Relaxed structures: F-43m GaP(110) on Pnma YScO3(100)

2 cells of GaP(110) on 1 of YScO3(100), with [001] along [001]; the film is strained by +2.6% and −0.3% in the plane and −0.2% along its normal. The learned potential PET-MAD placed the film on the substrate, for up to three pairs of terminations. DFT then relaxed up to 6 Å on each side of the interface, with the rest of the substrate held and the rest of the film rigid, and the same atoms of each slab alone.

The strained slab of F-43m GaP(110) alone (20 Ga and 20 P atoms), relaxed in r2SCAN+rVV10:
40
Lattice="5.4169 0 0 0 7.8883 0 0 0 30.72" pbc="T T F"
P 4.031 1.937 6.549
P 4.032 5.88 6.55
Ga 2.919 3.909 7.133
Ga 2.92 7.852 7.133
Ga 5.254 1.936 8.584
Ga 5.254 5.881 8.585
P 1.166 3.908 8.662
P 1.167 7.852 8.661
P 3.899 1.932 10.553
Ga 2.559 3.906 10.587
P 3.9 5.877 10.554
Ga 2.559 7.849 10.587
Ga 5.253 1.928 12.481
P 1.17 3.9 12.481
Ga 5.253 5.872 12.481
P 1.17 7.845 12.481
P 3.879 1.928 14.399
Ga 2.544 3.9 14.399
P 3.879 5.872 14.399
Ga 2.544 7.844 14.399
Ga 5.253 1.928 16.317
P 1.17 3.9 16.317
Ga 5.253 5.872 16.317
P 1.17 7.845 16.317
P 3.879 1.928 18.234
Ga 2.544 3.9 18.234
P 3.879 5.872 18.234
Ga 2.544 7.844 18.234
Ga 5.266 1.929 20.129
Ga 5.266 5.873 20.129
P 1.193 3.901 20.163
P 1.193 7.845 20.163
P 3.879 1.927 22.058
Ga 2.545 3.899 22.131
P 3.879 5.871 22.058
Ga 2.545 7.843 22.131
Ga 0.216 1.925 23.589
Ga 0.216 5.869 23.589
P 1.33 3.896 24.171
P 1.33 7.84 24.171
